Relaxed structures: P3121 Se(10-10) on P63/mmc BaAgSb(10-12)

3 cells of Se(10-10) on 1 of BaAgSb(10-12), with [0001] along [1-210]; the film is strained by −3.7% and −3.7% in the plane and +5.0% along its normal. The learned potential PET-MAD placed the film on the substrate, for up to three pairs of terminations. DFT then relaxed up to 6 Å on each side of the interface, with the rest of the substrate held and the rest of the film rigid, and the same atoms of each slab alone.

The interface (Ag16Ba16Sb16Se54), relaxed in r2SCAN+rVV10:
102
Lattice="4.8441 0 0 0 12.4575 0 0 0 60.48" pbc="T T F"
Sb 0.006 7.747 6.782
Ag 2.424 1.588 7.031
Ba 2.424 5.281 7.088
Ba 0.002 11.232 7.27
Sb 0.002 2.489 7.614
Ag 2.429 8.707 7.737
Ag 0.003 4.399 9.712
Sb 2.424 10.691 9.748
Ba 0.001 7.975 10.285
Ba 2.421 1.774 10.363
Sb 2.423 5.298 10.799
Ag 0.004 11.579 10.824
Sb 0 0.974 12.88
Ag 2.422 7.203 12.88
Ba 0 4.559 13.397
Ba 2.422 10.788 13.397
Ag 2.422 1.916 13.914
Sb 0 8.144 13.914
Sb 2.422 3.799 15.981
Ag 0 10.028 15.981
Ba 0 1.156 16.498
Ba 2.422 7.385 16.498
Ag 0 4.741 17.015
Sb 2.422 10.97 17.015
Ag 2.422 0.396 19.082
Sb 0 6.625 19.082
Ba 2.422 3.981 19.599
Ba 0 10.21 19.599
Sb 0 1.338 20.116
Ag 2.422 7.566 20.116
Ag 0 3.221 22.183
Sb 2.422 9.45 22.183
Ba 2.422 0.578 22.7
Ba 0 6.807 22.7
Sb 2.422 4.163 23.216
Ag 0 10.392 23.216
Ag 2.407 6.011 25.271
Sb 0.004 12.283 25.338
Ba 2.425 9.62 25.663
Ba 4.84 3.338 25.899
Sb 4.827 6.968 26.256
Ag 2.424 0.66 26.505
Ag 4.77 8.752 28.38
Sb 2.431 2.654 28.51
Ba 2.352 6.171 28.815
Sb 2.349 9.897 28.957
Ba 4.828 0.018 29.229
Ag 0.028 3.502 29.653
Se 4.741 6.133 30.811
Se 3.312 10.302 31.301
Se 4.122 2.273 32.038
Se 1.89 11.776 32.466
Se 2.481 3.84 32.76
Se 0.173 6.482 33.139
Se 1.719 8.188 33.587
Se 0.918 2.454 33.801
Se 0.595 10.231 33.911
Se 3.924 0.12 36.1
Se 3.922 4.331 36.103
Se 3.88 8.445 36.141
Se 2.278 1.583 37.002
Se 2.261 5.751 37.011
Se 2.269 9.903 37.111
Se 0.635 0.101 37.892
Se 0.635 4.253 37.892
Se 0.635 8.406 37.892
Se 3.891 2.178 40.037
Se 3.891 6.33 40.037
Se 3.891 10.483 40.037
Se 2.25 3.651 40.917
Se 2.25 7.803 40.917
Se 2.25 11.956 40.917
Se 0.635 2.177 41.813
Se 0.635 6.33 41.813
Se 0.635 10.482 41.813
Se 3.891 0.102 43.957
Se 3.891 4.254 43.957
Se 3.891 8.406 43.957
Se 2.25 1.575 44.837
Se 2.25 5.727 44.837
Se 2.25 9.88 44.837
Se 0.635 0.101 45.733
Se 0.635 4.253 45.733
Se 0.635 8.406 45.733
Se 3.891 2.178 47.878
Se 3.891 6.33 47.878
Se 3.891 10.483 47.878
Se 2.25 3.651 48.758
Se 2.25 7.803 48.758
Se 2.25 11.956 48.758
Se 0.612 2.198 49.65
Se 0.612 6.351 49.65
Se 0.612 10.503 49.65
Se 3.663 0.138 51.919
Se 3.663 4.29 51.919
Se 3.663 8.443 51.919
Se 2.042 1.591 52.858
Se 2.042 5.744 52.858
Se 2.042 9.896 52.858
Se 0.389 0.145 53.686
Se 0.389 4.298 53.686
Se 0.389 8.45 53.686

The strained slab of P3121 Se(10-10) alone (Se54), relaxed in r2SCAN+rVV10:
54
Lattice="4.8441 0 0 0 12.4575 0 0 0 35.84" pbc="T T F"
Se 4.182 2.263 7.125
Se 4.183 6.411 7.134
Se 4.183 10.566 7.128
Se 2.528 3.709 7.995
Se 2.528 7.862 7.996
Se 2.528 12.015 7.991
Se 0.885 2.245 8.899
Se 0.886 6.401 8.908
Se 0.886 10.553 8.902
Se 3.965 0.162 11.149
Se 3.965 4.315 11.149
Se 3.965 8.468 11.149
Se 2.321 1.629 12.048
Se 2.321 9.934 12.05
Se 2.322 5.782 12.05
Se 0.679 0.14 12.931
Se 0.679 4.292 12.931
Se 0.679 8.445 12.931
Se 3.936 2.216 15.075
Se 3.936 6.369 15.075
Se 3.936 10.521 15.075
Se 2.295 3.689 15.956
Se 2.295 7.842 15.956
Se 2.295 11.994 15.956
Se 0.679 2.216 16.851
Se 0.679 6.368 16.851
Se 0.679 10.521 16.851
Se 3.936 0.14 18.996
Se 3.936 4.293 18.996
Se 3.936 8.445 18.996
Se 2.295 1.613 19.876
Se 2.295 5.766 19.876
Se 2.295 9.918 19.876
Se 0.679 0.14 20.772
Se 0.679 4.292 20.772
Se 0.679 8.445 20.772
Se 3.936 2.216 22.916
Se 3.936 6.369 22.916
Se 3.936 10.521 22.916
Se 2.295 3.689 23.796
Se 2.295 7.842 23.796
Se 2.295 11.994 23.796
Se 0.656 2.237 24.689
Se 0.656 6.389 24.689
Se 0.656 10.542 24.689
Se 3.708 0.176 26.958
Se 3.708 4.329 26.958
Se 3.708 8.481 26.958
Se 2.087 1.63 27.897
Se 2.087 5.782 27.897
Se 2.087 9.935 27.897
Se 0.434 0.184 28.725
Se 0.434 4.336 28.725
Se 0.434 8.489 28.725
